Relaxed structures from a DFT study of these cases:
- SiH3(NSi2H6) adsorbed on Si(100)-(2×1), with one H on each dimer atom
- the reaction Si-H* + SiH3(NSi2H6) → Si-SiH3* + disilazane on Si(100)-(2×1), with one H on each dimer atom
- the reaction Si-H* + SiH3(NSi2H6) → Si-NSi2H6* + SiH4 on Si(100)-(2×1), with one H on each dimer atom
- the reaction SiH3(NSi2H6) → SiH3* + NSi2H6* (opening one of the surface's Si-Si bonds) on Si(100)-(2×1), with one H on each dimer atom

They can include metastable forms and reference structures, such as a clean host or a free molecule. Learned potentials proposed many of the starting structures, and made any amorphous part.

A slab (H33NSi59), relaxed in r2SCAN+rVV10 with the first 32 atoms held:
93
Lattice="10.8715 0 0 0 10.8715 0 0 0 30" pbc="T T F"
H 0.806 0.806 6.006
H 6.239 0.804 6
H 1.912 1.912 6.006
H 7.35 1.914 6
H 3.524 3.524 6.006
H 8.957 3.522 6
H 4.63 4.63 6.006
H 10.068 4.632 6
H 0.804 6.239 6
H 6.242 6.242 6.006
H 7.348 7.348 6.006
H 1.914 7.35 6
H 3.522 8.957 6
H 8.959 8.959 6.006
H 4.632 10.068 6
H 10.066 10.066 6.006
Si 0 0 6.928
Si 5.436 0 6.928
Si 2.718 2.718 6.928
Si 8.154 2.718 6.928
Si 0 5.436 6.928
Si 5.436 5.436 6.928
Si 2.718 8.154 6.928
Si 8.154 8.154 6.928
Si 4.077 1.359 8.287
Si 9.513 1.359 8.287
Si 1.359 4.077 8.287
Si 6.795 4.077 8.287
Si 4.077 6.795 8.287
Si 9.513 6.795 8.287
Si 1.359 9.513 8.287
Si 6.795 9.513 8.287
Si 8.131 0.024 9.643
Si 5.459 2.695 9.644
Si 10.849 2.741 9.643
Si 8.177 5.413 9.644
Si 2.695 5.46 9.643
Si 0.024 8.131 9.644
Si 5.412 8.177 9.643
Si 2.741 10.848 9.644
Si 1.358 1.358 10.918
Si 4.078 4.08 10.916
Si 6.793 6.794 10.917
Si 9.514 9.514 10.917
Si 6.796 1.359 11.083
Si 9.514 4.077 11.084
Si 1.362 6.796 11.085
Si 4.074 9.509 11.085
Si 0 0 12.236
Si 2.719 2.72 12.228
Si 5.435 5.437 12.236
Si 8.153 8.154 12.228
Si 8.156 2.718 12.484
Si 0.003 5.437 12.483
Si 2.718 8.152 12.494
Si 5.436 10.869 12.48
Si 9.589 1.284 13.728
Si 4.002 1.435 13.714
Si 1.437 4 13.723
Si 6.721 4.152 13.723
Si 4.156 6.717 13.737
Si 9.435 6.871 13.718
Si 6.87 9.435 13.72
Si 1.282 9.589 13.732
Si 2.211 0.516 14.933
Si 0.508 2.215 14.946
Si 4.935 3.214 14.939
Si 3.233 4.915 14.941
Si 7.651 5.941 14.942
Si 5.952 7.645 14.945
Si 10.35 8.667 14.934
Si 8.652 10.369 14.943
H 2.62 7.985 16.185
H 2.607 0.149 16.322
H 0.137 2.598 16.34
H 5.309 2.833 16.334
H 2.857 5.26 16.346
H 8.034 5.565 16.335
H 5.593 8.028 16.342
H 10.702 8.274 16.33
H 8.269 10.739 16.338
H 0.115 10.8 17.639
Si 2.459 7.789 17.654
H 1.331 6.859 17.895
H 4.627 10.042 17.907
H 3.723 7.207 18.174
N 2.165 9.289 18.472
Si 0.579 9.931 18.755
H 3.154 0.82 18.897
H 10.486 8.817 18.918
Si 3.544 10.26 18.899
H 0.615 10.754 19.99
H 4.057 9.904 20.246

A slab (H33NSi59), relaxed in r2SCAN+rVV10 with the first 32 atoms held:
93
Lattice="10.8715 0 0 0 10.8715 0 0 0 30" pbc="T T F"
H 0.806 0.806 6.006
H 6.239 0.804 6
H 1.912 1.912 6.006
H 7.35 1.914 6
H 3.524 3.524 6.006
H 8.957 3.522 6
H 4.63 4.63 6.006
H 10.068 4.632 6
H 0.804 6.239 6
H 6.242 6.242 6.006
H 7.348 7.348 6.006
H 1.914 7.35 6
H 3.522 8.957 6
H 8.959 8.959 6.006
H 4.632 10.068 6
H 10.066 10.066 6.006
Si 0 0 6.928
Si 5.436 0 6.928
Si 2.718 2.718 6.928
Si 8.154 2.718 6.928
Si 0 5.436 6.928
Si 5.436 5.436 6.928
Si 2.718 8.154 6.928
Si 8.154 8.154 6.928
Si 4.077 1.359 8.287
Si 9.513 1.359 8.287
Si 1.359 4.077 8.287
Si 6.795 4.077 8.287
Si 4.077 6.795 8.287
Si 9.513 6.795 8.287
Si 1.359 9.513 8.287
Si 6.795 9.513 8.287
Si 8.13 0.023 9.645
Si 5.459 2.695 9.644
Si 10.849 2.741 9.643
Si 8.177 5.413 9.642
Si 2.695 5.458 9.645
Si 0.023 8.13 9.644
Si 5.413 8.178 9.643
Si 2.742 10.849 9.642
Si 1.362 1.36 10.915
Si 4.077 4.076 10.921
Si 6.795 6.795 10.915
Si 9.512 9.512 10.918
Si 6.793 1.358 11.086
Si 9.512 4.077 11.082
Si 1.359 6.795 11.085
Si 4.078 9.515 11.084
Si 0.003 0.002 12.228
Si 2.718 2.715 12.237
Si 5.438 5.437 12.232
Si 8.152 8.152 12.233
Si 5.434 0 12.49
Si 8.154 2.719 12.483
Si 10.87 5.435 12.485
Si 2.72 8.156 12.483
Si 9.593 1.286 13.718
Si 3.999 1.433 13.736
Si 1.433 3.999 13.726
Si 6.722 4.156 13.724
Si 4.156 6.722 13.723
Si 9.435 6.869 13.725
Si 6.869 9.433 13.727
Si 1.283 9.59 13.722
Si 2.203 0.507 14.948
Si 0.503 2.212 14.948
Si 4.923 3.238 14.932
Si 3.22 4.936 14.939
Si 7.648 5.942 14.949
Si 5.945 7.643 14.949
Si 10.367 8.659 14.94
Si 8.669 10.361 14.922
H 2.56 0.117 16.345
H 5.367 0.06 16.337
H 0.124 2.586 16.343
H 5.297 2.89 16.333
H 2.849 5.31 16.336
H 8.027 5.565 16.344
H 5.564 8.011 16.345
H 10.738 8.29 16.339
H 8.298 10.752 16.309
H 8.038 2.547 16.91
Si 5.339 0.248 17.816
H 4.369 1.324 18.132
Si 7.544 2.27 18.288
H 7.613 8.996 18.307
N 6.905 0.663 18.437
H 4.905 9.845 18.44
H 6.488 3.262 18.607
H 9.349 10.609 18.793
Si 7.927 10.257 19.027
H 8.677 2.416 19.233
H 7.724 10.032 20.48

A slab (H33NSi59), relaxed in r2SCAN+rVV10 with the first 32 atoms held:
93
Lattice="10.8715 0 0 0 10.8715 0 0 0 30" pbc="T T F"
H 0.806 0.806 6.006
H 6.239 0.804 6
H 1.912 1.912 6.006
H 7.35 1.914 6
H 3.524 3.524 6.006
H 8.957 3.522 6
H 4.63 4.63 6.006
H 10.068 4.632 6
H 0.804 6.239 6
H 6.242 6.242 6.006
H 7.348 7.348 6.006
H 1.914 7.35 6
H 3.522 8.957 6
H 8.959 8.959 6.006
H 4.632 10.068 6
H 10.066 10.066 6.006
Si 0 0 6.928
Si 5.436 0 6.928
Si 2.718 2.718 6.928
Si 8.154 2.718 6.928
Si 0 5.436 6.928
Si 5.436 5.436 6.928
Si 2.718 8.154 6.928
Si 8.154 8.154 6.928
Si 4.077 1.359 8.287
Si 9.513 1.359 8.287
Si 1.359 4.077 8.287
Si 6.795 4.077 8.287
Si 4.077 6.795 8.287
Si 9.513 6.795 8.287
Si 1.359 9.513 8.287
Si 6.795 9.513 8.287
Si 8.13 0.023 9.642
Si 5.458 2.695 9.643
Si 10.849 2.742 9.644
Si 8.178 5.413 9.644
Si 2.693 5.459 9.643
Si 0.024 8.13 9.643
Si 5.413 8.177 9.644
Si 2.741 10.85 9.645
Si 1.36 1.361 10.92
Si 4.074 4.076 10.915
Si 6.797 6.796 10.918
Si 9.512 9.512 10.915
Si 6.795 1.359 11.082
Si 9.515 4.079 11.086
Si 1.358 6.793 11.085
Si 4.077 9.513 11.084
Si -0.001 -0.001 12.229
Si 2.717 2.721 12.238
Si 5.434 5.434 12.227
Si 8.157 8.155 12.234
Si 5.437 0.001 12.485
Si 8.155 2.717 12.481
Si 0.002 5.436 12.492
Si 2.717 8.153 12.482
Si 9.586 1.28 13.721
Si 4.003 1.437 13.725
Si 1.437 4.003 13.737
Si 6.717 4.151 13.717
Si 4.155 6.718 13.719
Si 9.44 6.875 13.729
Si 6.873 9.438 13.725
Si 1.281 9.588 13.72
Si 2.215 0.501 14.939
Si 0.51 2.198 14.933
Si 4.935 3.224 14.946
Si 3.236 4.93 14.944
Si 7.639 5.945 14.924
Si 5.942 7.648 14.94
Si 10.364 8.667 14.946
Si 8.66 10.367 14.947
H 2.587 0.126 16.336
H 0.127 2.545 16.332
H 5.314 2.85 16.341
H 2.884 5.323 16.342
H 0.109 5.399 16.281
H 8.007 5.549 16.312
H 5.567 8.017 16.338
H 10.752 8.305 16.341
H 8.283 10.746 16.341
H 8.243 2.959 17.101
Si 0.188 5.248 17.762
H 1.13 4.149 18.075
H 8.796 7.427 18.144
H 0.684 6.525 18.334
Si 8.84 3.298 18.423
N 9.504 4.901 18.449
H 9.911 2.314 18.713
H 7.094 5.871 18.878
Si 8.528 6.235 18.989
H 7.778 3.209 19.455
H 8.83 6.584 20.4

A slab (H33NSi59), relaxed in r2SCAN+rVV10 with the first 32 atoms held:
93
Lattice="10.8715 0 0 0 10.8715 0 0 0 30" pbc="T T F"
H 0.806 0.806 6.006
H 6.239 0.804 6
H 1.912 1.912 6.006
H 7.35 1.914 6
H 3.524 3.524 6.006
H 8.957 3.522 6
H 4.63 4.63 6.006
H 10.068 4.632 6
H 0.804 6.239 6
H 6.242 6.242 6.006
H 7.348 7.348 6.006
H 1.914 7.35 6
H 3.522 8.957 6
H 8.959 8.959 6.006
H 4.632 10.068 6
H 10.066 10.066 6.006
Si 0 0 6.928
Si 5.436 0 6.928
Si 2.718 2.718 6.928
Si 8.154 2.718 6.928
Si 0 5.436 6.928
Si 5.436 5.436 6.928
Si 2.718 8.154 6.928
Si 8.154 8.154 6.928
Si 4.077 1.359 8.287
Si 9.513 1.359 8.287
Si 1.359 4.077 8.287
Si 6.795 4.077 8.287
Si 4.077 6.795 8.287
Si 9.513 6.795 8.287
Si 1.359 9.513 8.287
Si 6.795 9.513 8.287
Si 8.131 0.023 9.644
Si 5.458 2.695 9.645
Si 10.849 2.742 9.642
Si 8.178 5.413 9.643
Si 2.695 5.459 9.645
Si 0.024 8.13 9.645
Si 5.412 8.177 9.642
Si 2.741 10.848 9.643
Si 1.36 1.361 10.915
Si 4.076 4.077 10.921
Si 6.795 6.795 10.914
Si 9.513 9.512 10.919
Si 6.795 1.359 11.085
Si 9.515 4.078 11.083
Si 1.359 6.794 11.086
Si 4.077 9.512 11.082
Si 0.002 0.003 12.229
Si 2.715 2.717 12.236
Si 5.438 5.438 12.232
Si 8.151 8.152 12.231
Si 8.156 2.72 12.483
Si 0 5.434 12.489
Si 2.719 8.153 12.485
Si 5.434 10.87 12.484
Si 9.591 1.284 13.722
Si 3.999 1.431 13.724
Si 1.433 3.998 13.732
Si 6.723 4.156 13.723
Si 4.157 6.722 13.726
Si 9.432 6.869 13.724
Si 6.869 9.435 13.724
Si 1.286 9.592 13.72
Si 2.211 0.504 14.949
Si 0.507 2.205 14.948
Si 4.937 3.218 14.936
Si 3.239 4.919 14.927
Si 7.646 5.944 14.949
Si 5.944 7.647 14.949
Si 10.358 8.669 14.92
Si 8.658 10.368 14.938
H 2.587 0.127 16.344
H 0.12 2.568 16.345
H 5.31 2.847 16.334
H 2.889 5.285 16.329
H 8.017 5.566 16.344
H 5.569 8.028 16.344
H 10.741 8.294 16.309
H 8.288 10.74 16.337
H 0.076 5.409 16.419
H 2.604 8.039 16.71
Si 0.335 5.437 17.887
Si 2.416 7.63 18.131
H 1.399 4.45 18.192
N 0.817 7.017 18.42
H 3.423 6.59 18.451
H 9.155 7.748 18.471
H 9.955 5.064 18.592
H 10.817 9.486 18.735
H 2.625 8.818 18.994
Si 10.474 8.081 19.067
H 10.373 7.949 20.542

A slab (H33NSi59), relaxed in r2SCAN+rVV10 with the first 32 atoms held:
93
Lattice="10.8715 0 0 0 10.8715 0 0 0 30" pbc="T T F"
H 0.806 0.806 6.006
H 6.239 0.804 6
H 1.912 1.912 6.006
H 7.35 1.914 6
H 3.524 3.524 6.006
H 8.957 3.522 6
H 4.63 4.63 6.006
H 10.068 4.632 6
H 0.804 6.239 6
H 6.242 6.242 6.006
H 7.348 7.348 6.006
H 1.914 7.35 6
H 3.522 8.957 6
H 8.959 8.959 6.006
H 4.632 10.068 6
H 10.066 10.066 6.006
Si 0 0 6.928
Si 5.436 0 6.928
Si 2.718 2.718 6.928
Si 8.154 2.718 6.928
Si 0 5.436 6.928
Si 5.436 5.436 6.928
Si 2.718 8.154 6.928
Si 8.154 8.154 6.928
Si 4.077 1.359 8.287
Si 9.513 1.359 8.287
Si 1.359 4.077 8.287
Si 6.795 4.077 8.287
Si 4.077 6.795 8.287
Si 9.513 6.795 8.287
Si 1.359 9.513 8.287
Si 6.795 9.513 8.287
Si 8.13 0.023 9.644
Si 5.458 2.695 9.643
Si 10.849 2.742 9.645
Si 8.178 5.414 9.643
Si 2.694 5.459 9.644
Si 0.023 8.13 9.643
Si 5.413 8.178 9.644
Si 2.741 10.849 9.643
Si 1.36 1.36 10.918
Si 4.076 4.076 10.917
Si 6.797 6.796 10.917
Si 9.511 9.51 10.916
Si 6.793 1.36 11.083
Si 9.515 4.081 11.085
Si 1.357 6.794 11.085
Si 4.076 9.513 11.084
Si 2.718 2.718 12.237
Si 5.438 5.436 12.228
Si 8.155 8.152 12.237
Si 0 10.869 12.228
Si 5.434 0.001 12.485
Si 8.154 2.721 12.48
Si 0 5.439 12.493
Si 2.716 8.153 12.483
Si 9.587 1.283 13.713
Si 4 1.434 13.729
Si 1.436 4.001 13.731
Si 6.72 4.155 13.721
Si 4.155 6.719 13.718
Si 9.435 6.873 13.739
Si 6.869 9.437 13.725
Si 1.281 9.59 13.724
Si 2.209 0.504 14.946
Si 0.505 2.203 14.931
Si 4.938 3.222 14.944
Si 3.238 4.924 14.933
Si 7.639 5.944 14.947
Si 5.939 7.648 14.943
Si 10.357 8.675 14.944
Si 8.656 10.375 14.941
H 0.105 5.602 16.206
H 2.577 0.124 16.342
H 0.108 2.568 16.32
H 5.322 2.853 16.339
H 2.885 5.318 16.329
H 7.999 5.561 16.344
H 5.556 8.023 16.337
H 10.733 8.328 16.349
H 8.283 10.759 16.335
H 2.617 2.769 17.587
Si 0.273 5.777 17.677
H 1.393 6.715 17.925
H 8.981 3.527 17.963
H 9.878 6.338 18.213
N 0.586 4.269 18.472
Si 2.175 3.625 18.722
H 10.483 1.853 18.863
Si 10.094 3.284 18.916
H 3.147 4.732 18.881
H 2.155 2.786 19.945
H 9.622 3.601 20.286

A slab (H33NSi59), relaxed in r2SCAN+rVV10 with the first 32 atoms held:
93
Lattice="10.8715 0 0 0 10.8715 0 0 0 30" pbc="T T F"
H 0.806 0.806 6.006
H 6.239 0.804 6
H 1.912 1.912 6.006
H 7.35 1.914 6
H 3.524 3.524 6.006
H 8.957 3.522 6
H 4.63 4.63 6.006
H 10.068 4.632 6
H 0.804 6.239 6
H 6.242 6.242 6.006
H 7.348 7.348 6.006
H 1.914 7.35 6
H 3.522 8.957 6
H 8.959 8.959 6.006
H 4.632 10.068 6
H 10.066 10.066 6.006
Si 0 0 6.928
Si 5.436 0 6.928
Si 2.718 2.718 6.928
Si 8.154 2.718 6.928
Si 0 5.436 6.928
Si 5.436 5.436 6.928
Si 2.718 8.154 6.928
Si 8.154 8.154 6.928
Si 4.077 1.359 8.287
Si 9.513 1.359 8.287
Si 1.359 4.077 8.287
Si 6.795 4.077 8.287
Si 4.077 6.795 8.287
Si 9.513 6.795 8.287
Si 1.359 9.513 8.287
Si 6.795 9.513 8.287
Si 8.129 0.023 9.642
Si 5.459 2.694 9.643
Si 10.849 2.741 9.645
Si 8.177 5.413 9.645
Si 2.695 5.459 9.642
Si 0.023 8.13 9.643
Si 5.413 8.177 9.645
Si 2.742 10.849 9.645
Si 1.36 1.359 10.919
Si 4.077 4.077 10.914
Si 6.795 6.796 10.921
Si 9.511 9.512 10.915
Si 6.793 1.357 11.084
Si 9.513 4.077 11.085
Si 1.36 6.795 11.083
Si 4.078 9.513 11.087
Si 2.72 2.72 12.233
Si 5.434 5.433 12.232
Si 8.154 8.156 12.237
Si 10.869 10.869 12.23
Si 5.437 0 12.491
Si 8.152 2.715 12.483
Si 0.002 5.437 12.484
Si 2.719 8.153 12.485
Si 9.587 1.281 13.722
Si 4.003 1.439 13.727
Si 1.437 4.004 13.725
Si 6.716 4.148 13.723
Si 4.151 6.715 13.725
Si 9.441 6.872 13.725
Si 6.873 9.438 13.735
Si 1.279 9.586 13.721
Si 2.2 0.514 14.921
Si 0.502 2.215 14.938
Si 3.225 4.929 14.949
Si 7.653 5.934 14.937
Si 5.951 7.631 14.929
Si 10.368 8.66 14.95
Si 8.667 10.364 14.95
Si 4.928 3.227 14.951
H 2.569 0.134 16.313
H 0.132 2.581 16.338
H 5.307 2.857 16.347
H 2.844 5.303 16.344
H 8.024 5.561 16.335
H 5.584 7.978 16.331
H 10.745 8.285 16.345
H 8.306 10.752 16.347
H 5.474 10.797 16.409
H 2.854 8.31 16.705
Si 5.461 10.542 17.878
Si 3.234 8.5 18.134
H 6.436 9.466 18.177
H 3.154 1.753 18.409
N 3.878 10.086 18.426
H 4.245 7.471 18.479
H 5.857 0.918 18.576
H 1.436 0.102 18.844
H 2.024 8.319 18.972
Si 2.856 0.462 19.078
H 3.076 0.635 20.537

A slab (H26Si57), relaxed in r2SCAN+rVV10 with the first 32 atoms held:
83
Lattice="10.8715 0 0 0 10.8715 0 0 0 30" pbc="T T F"
H 0.806 0.806 6.006
H 6.239 0.804 6
H 1.912 1.912 6.006
H 7.35 1.914 6
H 3.524 3.524 6.006
H 8.957 3.522 6
H 4.63 4.63 6.006
H 10.068 4.632 6
H 0.804 6.239 6
H 6.242 6.242 6.006
H 7.348 7.348 6.006
H 1.914 7.35 6
H 3.522 8.957 6
H 8.959 8.959 6.006
H 4.632 10.068 6
H 10.066 10.066 6.006
Si 0 0 6.928
Si 5.436 0 6.928
Si 2.718 2.718 6.928
Si 8.154 2.718 6.928
Si 0 5.436 6.928
Si 5.436 5.436 6.928
Si 2.718 8.154 6.928
Si 8.154 8.154 6.928
Si 4.077 1.359 8.287
Si 9.513 1.359 8.287
Si 1.359 4.077 8.287
Si 6.795 4.077 8.287
Si 4.077 6.795 8.287
Si 9.513 6.795 8.287
Si 1.359 9.513 8.287
Si 6.795 9.513 8.287
Si 8.13 0.024 9.645
Si 5.459 2.695 9.644
Si 10.849 2.741 9.644
Si 8.178 5.411 9.643
Si 2.694 5.459 9.644
Si 0.023 8.132 9.644
Si 5.413 8.177 9.643
Si 2.742 10.848 9.643
Si 1.361 1.36 10.916
Si 4.077 4.077 10.918
Si 6.794 6.792 10.915
Si 9.512 9.513 10.919
Si 6.794 1.36 11.086
Si 9.512 4.076 11.085
Si 1.358 6.796 11.085
Si 4.078 9.514 11.085
Si 0.001 0.002 12.232
Si 2.719 2.717 12.234
Si 5.436 5.436 12.233
Si 8.153 8.151 12.229
Si 5.436 0.002 12.488
Si 8.152 2.719 12.489
Si 10.87 5.436 12.484
Si 2.718 8.156 12.484
Si 9.59 1.282 13.725
Si 4 1.438 13.73
Si 1.434 4 13.723
Si 6.716 4.156 13.729
Si 4.153 6.72 13.723
Si 9.433 6.87 13.724
Si 6.874 9.434 13.721
Si 1.284 9.593 13.724
Si 2.209 0.509 14.948
Si 0.506 2.213 14.946
Si 4.923 3.232 14.947
Si 3.221 4.933 14.941
Si 7.644 5.946 14.947
Si 5.941 7.649 14.944
Si 10.363 8.663 14.935
Si 8.659 10.365 14.95
H 2.585 0.13 16.342
H 0.132 2.598 16.339
H 5.293 2.864 16.345
H 2.842 5.312 16.335
H 8.023 5.569 16.342
H 5.558 8.027 16.337
H 10.738 8.288 16.332
Si 8.096 0.007 17.158
H 6.962 0.968 17.206
H 9.262 0.606 17.857
H 7.701 9.637 17.872

A molecule (H7NSi2), relaxed in r2SCAN+rVV10:
10
H7NSi2
H 0.597 0.062 -1.526
Si 0.364 -1.502 0.202
N 0.174 0.007 -0.61
Si -0.443 1.494 0.007
H 0.043 -2.62 -0.72
H 1.744 -1.729 0.708
H -0.564 -1.505 1.356
H -1.207 2.2 -1.051
H -1.326 1.172 1.151
H 0.619 2.421 0.482

A slab (H29NSi58), relaxed in r2SCAN+rVV10 with the first 32 atoms held:
88
Lattice="10.8715 0 0 0 10.8715 0 0 0 30" pbc="T T F"
H 0.806 0.806 6.005
H 6.239 0.804 6
H 1.912 1.912 6.005
H 7.35 1.914 6
H 3.524 3.524 6.005
H 8.957 3.522 6
H 4.63 4.63 6.005
H 10.068 4.632 6
H 0.804 6.239 6
H 6.242 6.242 6.005
H 7.348 7.348 6.005
H 1.914 7.35 6
H 3.522 8.957 6
H 8.959 8.959 6.005
H 4.632 10.068 6
H 10.066 10.066 6.005
Si 0 0 6.928
Si 5.436 0 6.928
Si 2.718 2.718 6.928
Si 8.154 2.718 6.928
Si 0 5.436 6.928
Si 5.436 5.436 6.928
Si 2.718 8.154 6.928
Si 8.154 8.154 6.928
Si 4.077 1.359 8.287
Si 9.513 1.359 8.287
Si 1.359 4.077 8.287
Si 6.795 4.077 8.287
Si 4.077 6.795 8.287
Si 9.513 6.795 8.287
Si 1.359 9.513 8.287
Si 6.795 9.513 8.287
Si 8.13 0.024 9.645
Si 5.459 2.694 9.646
Si 10.846 2.739 9.642
Si 8.174 5.414 9.643
Si 2.696 5.458 9.643
Si 0.023 8.13 9.642
Si 5.414 8.178 9.643
Si 2.743 10.85 9.643
Si 1.357 1.358 10.915
Si 4.077 4.077 10.92
Si 6.794 6.798 10.92
Si 9.514 9.511 10.916
Si 6.794 1.359 11.09
Si 9.5 4.066 11.079
Si 1.36 6.794 11.081
Si 4.09 9.525 11.083
Si 2.713 2.717 12.231
Si 5.439 5.435 12.236
Si 8.152 8.16 12.237
Si 0.003 10.866 12.232
Si 5.446 0.005 12.505
Si 8.149 2.709 12.499
Si 10.863 5.422 12.463
Si 2.732 8.161 12.466
Si 9.587 1.26 13.733
Si 3.994 1.446 13.734
Si 1.415 3.997 13.713
Si 6.708 4.15 13.744
Si 4.157 6.735 13.713
Si 9.431 6.847 13.7
Si 1.306 9.588 13.711
Si 6.892 9.443 13.756
Si 0.501 2.205 14.946
Si 4.871 3.274 14.939
Si 3.183 4.969 14.917
Si 10.422 8.595 14.908
Si 2.21 0.507 14.951
Si 7.648 5.941 14.95
Si 5.946 7.646 14.951
Si 8.731 10.305 14.986
H 5.984 0.607 15.943
H 2.598 0.128 16.342
H 7.581 2.376 16.328
H 0.12 2.588 16.339
H 2.807 5.345 16.313
H 8.04 5.571 16.343
H 5.561 8.015 16.346
H 10.809 8.179 16.289
H 5.168 2.958 16.369
N 8.375 10.748 16.645
Si 7.108 1.048 16.809
H 0.007 10.628 17.512
Si 9.474 10.4 17.943
H 6.658 1.159 18.216
H 9.348 8.996 18.405
H 9.158 0.444 19.066

A slab (H29NSi58), relaxed in r2SCAN+rVV10 with the first 32 atoms held:
88
Lattice="10.8715 0 0 0 10.8715 0 0 0 30" pbc="T T F"
H 0.806 0.806 6.005
H 6.239 0.804 6
H 1.912 1.912 6.005
H 7.35 1.914 6
H 3.524 3.524 6.005
H 8.957 3.522 6
H 4.63 4.63 6.005
H 10.068 4.632 6
H 0.804 6.239 6
H 6.242 6.242 6.005
H 7.348 7.348 6.005
H 1.914 7.35 6
H 3.522 8.957 6
H 8.959 8.959 6.005
H 4.632 10.068 6
H 10.066 10.066 6.005
Si 0 0 6.928
Si 5.436 0 6.928
Si 2.718 2.718 6.928
Si 8.154 2.718 6.928
Si 0 5.436 6.928
Si 5.436 5.436 6.928
Si 2.718 8.154 6.928
Si 8.154 8.154 6.928
Si 4.077 1.359 8.287
Si 9.513 1.359 8.287
Si 1.359 4.077 8.287
Si 6.795 4.077 8.287
Si 4.077 6.795 8.287
Si 9.513 6.795 8.287
Si 1.359 9.513 8.287
Si 6.795 9.513 8.287
Si 8.131 0.024 9.645
Si 5.461 2.693 9.644
Si 10.848 2.739 9.643
Si 8.176 5.413 9.644
Si 2.696 5.459 9.642
Si 0.024 8.131 9.643
Si 5.412 8.179 9.642
Si 2.738 10.851 9.645
Si 1.352 1.357 10.923
Si 4.078 4.076 10.914
Si 6.795 6.8 10.916
Si 9.515 9.514 10.918
Si 6.797 1.358 11.088
Si 9.509 4.07 11.081
Si 1.361 6.796 11.082
Si 4.081 9.518 11.082
Si 2.719 2.716 12.229
Si 5.438 5.436 12.227
Si 8.157 8.157 12.232
Si 10.866 10.869 12.246
Si 5.439 0.001 12.491
Si 8.157 2.71 12.493
Si 0 5.428 12.471
Si 2.724 8.159 12.478
Si 4 1.439 13.727
Si 1.432 3.999 13.713
Si 6.717 4.153 13.721
Si 4.155 6.722 13.715
Si 9.438 6.859 13.708
Si 6.878 9.437 13.733
Si 1.294 9.588 13.727
Si 9.579 1.269 13.753
Si 2.214 0.512 14.949
Si 0.509 2.216 14.944
Si 4.913 3.246 14.934
Si 3.212 4.942 14.929
Si 7.652 5.939 14.938
Si 5.948 7.637 14.937
Si 10.381 8.634 14.921
Si 8.662 10.336 14.997
H 5.721 0.132 16.036
H 2.603 0.137 16.342
H 0.144 2.618 16.335
H 5.274 2.9 16.338
H 2.837 5.318 16.324
H 8.033 5.564 16.333
H 5.569 8.009 16.334
H 10.756 8.229 16.309
N 8.25 10.689 16.662
H 10.812 0.036 17.237
Si 6.634 0.145 17.208
H 6.572 1.469 17.873
Si 9.499 10.646 17.876
H 6.191 9.992 18.19
H 9.554 9.332 18.564
H 9.21 0.823 18.887
